Relaxed structures: P63/mmc Nb2AlC(0001) on R-3c GaF3(01-12)

6 cells of Nb2AlC(0001) on 2 of GaF3(01-12), with [1-100] along [01-1-1]; the film is strained by +4.0% and −2.9% in the plane and −0.3% along its normal. The learned potential PET-MAD placed the film on the substrate, for up to three pairs of terminations. DFT then relaxed up to 6 Å on each side of the interface, with the rest of the substrate held and the rest of the film rigid, and the same atoms of each slab alone.

The interface (12 Al, 12 C, 72 F, 24 Ga and 24 Nb atoms), relaxed in r2SCAN+rVV10:
144
Lattice="0 5.2051 0 -9.6583 0 0 0 0 48" pbc="T T F"
F -7.863 4.509 7.083
F -3.034 4.509 7.083
F -6.17 2.786 8.301
F -1.341 2.786 8.301
F -5.623 0.238 8.359
F -0.794 0.238 8.359
Ga -7.199 4.38 8.692
Ga -2.37 4.38 8.692
Ga -4.832 1.753 9.03
Ga -0.003 1.753 9.03
F -8.097 0.807 9.297
F -3.268 0.807 9.297
F -8.685 3.287 9.307
F -3.856 3.287 9.307
F -6.631 4.224 10.556
F -1.802 4.224 10.556
F -5.55 1.61 10.715
F -0.721 1.61 10.715
F -8.141 2.462 11.922
F -3.312 2.462 11.922
F -8.768 5.069 11.916
F -3.938 5.069 11.916
Ga -9.652 1.45 12.439
Ga -4.822 1.45 12.439
Ga -7.233 4.059 12.362
Ga -2.404 4.059 12.362
F -6.365 0.453 12.879
F -1.536 0.453 12.879
F -5.708 3.056 12.879
F -0.879 3.056 12.879
F -9.001 1.268 14.164
F -4.172 1.268 14.164
F -7.901 3.871 14.164
F -3.072 3.871 14.164
F -6.365 2.083 15.449
F -1.536 2.083 15.449
F -5.708 4.686 15.449
F -0.879 4.686 15.449
Ga -4.829 1.087 15.93
Ga 0 1.087 15.93
Ga -7.244 3.69 15.93
Ga -2.415 3.69 15.93
F -8.122 0.091 16.411
F -3.293 0.091 16.411
F -8.78 2.693 16.411
F -3.95 2.693 16.411
F -5.487 0.906 17.696
F -0.657 0.906 17.696
F -6.586 3.508 17.696
F -1.757 3.508 17.696
F -8.122 1.721 18.981
F -3.293 1.721 18.981
F -8.78 4.324 18.981
F -3.95 4.324 18.981
Ga -4.829 0.725 19.462
Ga 0 0.725 19.462
Ga -7.244 3.327 19.462
Ga -2.415 3.327 19.462
F -5.708 2.331 19.942
F -0.879 2.331 19.942
F -6.365 4.934 19.942
F -1.536 4.934 19.942
F -9.001 0.543 21.227
F -4.172 0.543 21.227
F -7.901 3.146 21.227
F -3.072 3.146 21.227
F -6.365 1.359 22.512
F -1.536 1.359 22.512
F -5.708 3.961 22.512
F -0.879 3.961 22.512
Ga -4.829 0.37 22.937
Ga -0.001 0.363 22.951
Ga -7.218 2.954 23.049
Ga -2.403 2.963 23.027
F -8.764 1.948 23.448
F -3.969 1.99 23.39
F -3.306 4.573 23.424
F -8.146 4.549 23.459
F -5.564 0.192 24.662
F -0.67 0.239 24.746
F -1.754 2.862 24.826
F -6.576 2.765 24.86
F -3.172 0.886 25.522
F -7.888 0.75 25.76
F -8.779 3.376 25.797
F -4.017 3.442 25.76
Ga -4.598 5.124 26.196
Ga -9.381 5.038 26.261
Ga -2.599 2.433 26.595
Ga -7.311 2.388 26.7
F -5.215 1.435 27.131
F -6.011 4.267 27.125
F -0.982 4.125 27.286
F -0.269 1.277 27.435
F -3.304 5.06 27.676
F -8.319 4.77 28.039
Nb -1.977 1.39 29.166
Nb -8.35 1.437 29.303
Nb -6.582 3.966 29.271
Nb -5.112 1.432 29.397
Nb -3.505 3.925 29.434
Nb -0.366 3.961 29.412
C -6.724 0.536 30.471
C -3.517 0.53 30.526
C -0.305 0.523 30.474
C -8.302 3.183 30.46
C -5.075 3.107 30.626
C -1.933 3.093 30.566
Nb -0.281 2.255 31.718
Nb -8.31 4.883 31.719
Nb -3.476 2.249 31.836
Nb -6.738 2.281 31.762
Nb -5.135 4.882 31.779
Nb -1.888 4.891 31.765
Al -8.325 1.458 34.01
Al -5.106 1.458 34.01
Al -1.886 1.458 34.01
Al -6.715 4.06 34.01
Al -3.496 4.06 34.01
Al -0.277 4.06 34.01
Nb -6.715 2.306 36.236
Nb -3.495 2.306 36.236
Nb -0.276 2.306 36.236
Nb -8.325 4.908 36.236
Nb -5.105 4.908 36.236
Nb -1.886 4.908 36.236
C -6.714 0.555 37.482
C -3.495 0.555 37.482
C -0.275 0.555 37.482
C -8.324 3.158 37.482
C -5.104 3.158 37.482
C -1.885 3.158 37.482
Nb -8.325 1.406 38.713
Nb -5.106 1.406 38.713
Nb -1.886 1.406 38.713
Nb -6.715 4.009 38.713
Nb -3.496 4.009 38.713
Nb -0.277 4.009 38.713
Al -6.708 2.245 40.921
Al -3.489 2.245 40.921
Al -0.269 2.245 40.921
Al -8.318 4.847 40.921
Al -5.098 4.847 40.921
Al -1.879 4.847 40.921

The strained slab of P63/mmc Nb2AlC(0001) alone (12 Al, 12 C and 24 Nb atoms), relaxed in r2SCAN+rVV10:
48
Lattice="0 5.2051 0 -9.6583 0 0 0 0 25.6" pbc="T T F"
Nb -8.181 1.419 6.973
Nb -4.961 1.419 6.973
Nb -1.742 1.419 6.973
Nb -6.571 4.022 6.973
Nb -3.352 4.022 6.973
Nb -0.132 4.022 6.973
C -6.571 0.591 8.156
C -3.351 0.591 8.156
C -0.132 0.591 8.156
C -8.181 3.193 8.156
C -4.961 3.193 8.156
C -1.742 3.193 8.156
Nb -6.571 2.356 9.421
Nb -3.352 2.356 9.421
Nb -0.132 2.356 9.421
Nb -8.181 4.958 9.421
Nb -4.961 4.958 9.421
Nb -1.742 4.958 9.421
Al -8.181 1.532 11.666
Al -4.961 1.532 11.666
Al -1.742 1.532 11.666
Al -6.571 4.135 11.666
Al -3.352 4.135 11.666
Al -0.132 4.135 11.666
Nb -6.571 2.381 13.892
Nb -3.351 2.381 13.892
Nb -0.132 2.381 13.892
Nb -8.18 4.983 13.892
Nb -4.961 4.983 13.892
Nb -1.742 4.983 13.892
C -6.57 0.63 15.138
C -3.35 0.63 15.138
C -0.131 0.63 15.138
C -8.18 3.233 15.138
C -4.96 3.233 15.138
C -1.741 3.233 15.138
Nb -8.181 1.481 16.369
Nb -4.962 1.481 16.369
Nb -1.742 1.481 16.369
Nb -6.571 4.083 16.369
Nb -3.352 4.083 16.369
Nb -0.132 4.083 16.369
Al -6.564 2.32 18.577
Al -3.345 2.32 18.577
Al -0.125 2.32 18.577
Al -8.174 4.922 18.577
Al -4.954 4.922 18.577
Al -1.735 4.922 18.577

The interface (12 Al, 12 C, 72 F, 24 Ga and 24 Nb atoms), relaxed in r2SCAN+rVV10:
144
Lattice="0 5.2051 0 -9.6583 0 0 0 0 48" pbc="T T F"
F -7.863 4.509 7.196
F -3.034 4.509 7.196
F -6.17 2.786 8.414
F -1.341 2.786 8.414
F -5.623 0.238 8.472
F -0.794 0.238 8.472
Ga -7.199 4.38 8.805
Ga -2.37 4.38 8.805
Ga -4.832 1.753 9.144
Ga -0.003 1.753 9.144
F -8.097 0.807 9.41
F -3.268 0.807 9.41
F -8.685 3.287 9.421
F -3.856 3.287 9.421
F -6.631 4.224 10.669
F -1.802 4.224 10.669
F -5.55 1.61 10.829
F -0.721 1.61 10.829
F -8.141 2.462 12.035
F -3.312 2.462 12.035
F -8.768 5.069 12.029
F -3.938 5.069 12.029
Ga -7.233 4.059 12.475
Ga -2.404 4.059 12.475
Ga -9.652 1.45 12.552
Ga -4.822 1.45 12.552
F -6.365 0.453 12.992
F -1.536 0.453 12.992
F -5.708 3.056 12.992
F -0.879 3.056 12.992
F -9.001 1.268 14.277
F -4.172 1.268 14.277
F -7.901 3.871 14.277
F -3.072 3.871 14.277
F -6.365 2.083 15.562
F -1.536 2.083 15.562
F -5.708 4.686 15.562
F -0.879 4.686 15.562
Ga -4.829 1.087 16.043
Ga 0 1.087 16.043
Ga -7.244 3.69 16.043
Ga -2.415 3.69 16.043
F -8.122 0.091 16.524
F -3.293 0.091 16.524
F -8.78 2.693 16.524
F -3.95 2.693 16.524
F -5.487 0.906 17.809
F -0.657 0.906 17.809
F -6.586 3.508 17.809
F -1.757 3.508 17.809
F -8.122 1.721 19.094
F -3.293 1.721 19.094
F -8.78 4.324 19.094
F -3.95 4.324 19.094
Ga -4.829 0.725 19.575
Ga 0 0.725 19.575
Ga -7.244 3.327 19.575
Ga -2.415 3.327 19.575
F -5.708 2.331 20.055
F -0.879 2.331 20.055
F -6.365 4.934 20.055
F -1.536 4.934 20.055
F -9.001 0.543 21.34
F -4.172 0.543 21.34
F -7.901 3.146 21.34
F -3.072 3.146 21.34
F -6.365 1.359 22.625
F -1.536 1.359 22.625
F -5.708 3.961 22.625
F -0.879 3.961 22.625
Ga -4.831 0.364 23.076
Ga -0.002 0.362 23.05
Ga -2.403 2.961 23.142
Ga -7.233 2.959 23.15
F -8.772 1.946 23.549
F -3.956 1.966 23.537
F -8.132 4.569 23.523
F -3.32 4.558 23.571
F -0.729 0.172 24.771
F -5.491 0.245 24.888
F -1.772 2.831 24.945
F -6.622 2.819 24.964
F -7.838 0.688 25.75
F -3.12 0.826 25.807
F -8.888 3.407 25.767
F -4.059 3.387 25.974
Ga -9.414 5.075 26.297
Ga -4.573 5.084 26.425
Ga -7.552 2.351 26.694
Ga -2.395 2.365 26.761
F -0.294 1.486 26.975
F -1.016 4.354 27.546
F -4.91 1.611 27.632
F -5.98 4.519 27.586
F -3.402 4.736 27.87
F -8.46 4.801 28
Al -1.759 2.014 29.325
Al -7.883 2.081 29.341
Al -0.128 4.532 29.265
Al -4.828 1.953 29.42
Al -6.355 4.629 29.41
Al -3.252 4.609 29.577
Nb -9.637 2.85 31.434
Nb -8.01 0.274 31.495
Nb -1.577 0.262 31.49
Nb -6.401 2.878 31.524
Nb -4.807 0.265 31.565
Nb -3.207 2.844 31.551
C -9.628 1.113 32.726
C -8.034 3.714 32.733
C -1.573 3.707 32.743
C -6.427 1.116 32.772
C -3.187 1.097 32.792
C -4.809 3.709 32.796
Nb -8.035 1.967 33.987
Nb -4.812 1.957 34.026
Nb -1.571 1.958 33.992
Nb -9.633 4.559 33.972
Nb -6.428 4.562 34.013
Nb -3.183 4.557 34.015
Al -8.028 0.163 36.23
Al -4.808 0.163 36.23
Al -1.589 0.163 36.23
Al -9.637 2.766 36.23
Al -6.418 2.766 36.23
Al -3.198 2.766 36.23
Nb -8.024 1.923 38.464
Nb -4.804 1.923 38.464
Nb -1.585 1.923 38.464
Nb -9.633 4.526 38.464
Nb -6.414 4.526 38.464
Nb -3.195 4.526 38.464
C -9.635 1.075 39.704
C -6.415 1.075 39.704
C -3.196 1.075 39.704
C -8.025 3.677 39.704
C -4.806 3.677 39.704
C -1.586 3.677 39.704
Nb -8.025 0.226 40.873
Nb -4.806 0.226 40.873
Nb -1.587 0.226 40.873
Nb -9.635 2.828 40.873
Nb -6.416 2.828 40.873
Nb -3.196 2.828 40.873

The strained slab of P63/mmc Nb2AlC(0001) alone (12 Al, 12 C and 24 Nb atoms), relaxed in r2SCAN+rVV10:
48
Lattice="0 5.2051 0 -9.6583 0 0 0 0 25.6" pbc="T T F"
Al -8.063 2.021 7.008
Al -4.843 2.021 7.008
Al -1.624 2.021 7.008
Al -6.453 4.624 7.008
Al -3.233 4.624 7.008
Al -0.014 4.624 7.008
Nb -8.064 0.254 9.225
Nb -4.845 0.254 9.225
Nb -1.625 0.254 9.225
Nb -6.454 2.857 9.225
Nb -3.235 2.857 9.225
Nb -0.015 2.857 9.225
C -6.454 1.097 10.465
C -3.235 1.097 10.465
C -0.015 1.097 10.465
C -8.064 3.7 10.465
C -4.844 3.7 10.465
C -1.625 3.7 10.465
Nb -8.064 1.948 11.707
Nb -4.844 1.948 11.707
Nb -1.625 1.948 11.707
Nb -6.454 4.55 11.707
Nb -3.234 4.55 11.707
Nb -0.015 4.55 11.707
Al -8.066 0.171 13.935
Al -4.847 0.171 13.935
Al -1.627 0.171 13.935
Al -6.457 2.774 13.935
Al -3.237 2.774 13.935
Al -0.018 2.774 13.935
Nb -8.062 1.931 16.168
Nb -4.843 1.931 16.168
Nb -1.623 1.931 16.168
Nb -6.452 4.534 16.168
Nb -3.233 4.534 16.168
Nb -0.014 4.534 16.168
C -6.454 1.083 17.408
C -3.235 1.083 17.408
C -0.015 1.083 17.408
C -8.064 3.686 17.408
C -4.844 3.686 17.408
C -1.625 3.686 17.408
Nb -8.064 0.234 18.577
Nb -4.845 0.234 18.577
Nb -1.625 0.234 18.577
Nb -6.454 2.836 18.577
Nb -3.235 2.836 18.577
Nb -0.016 2.836 18.577
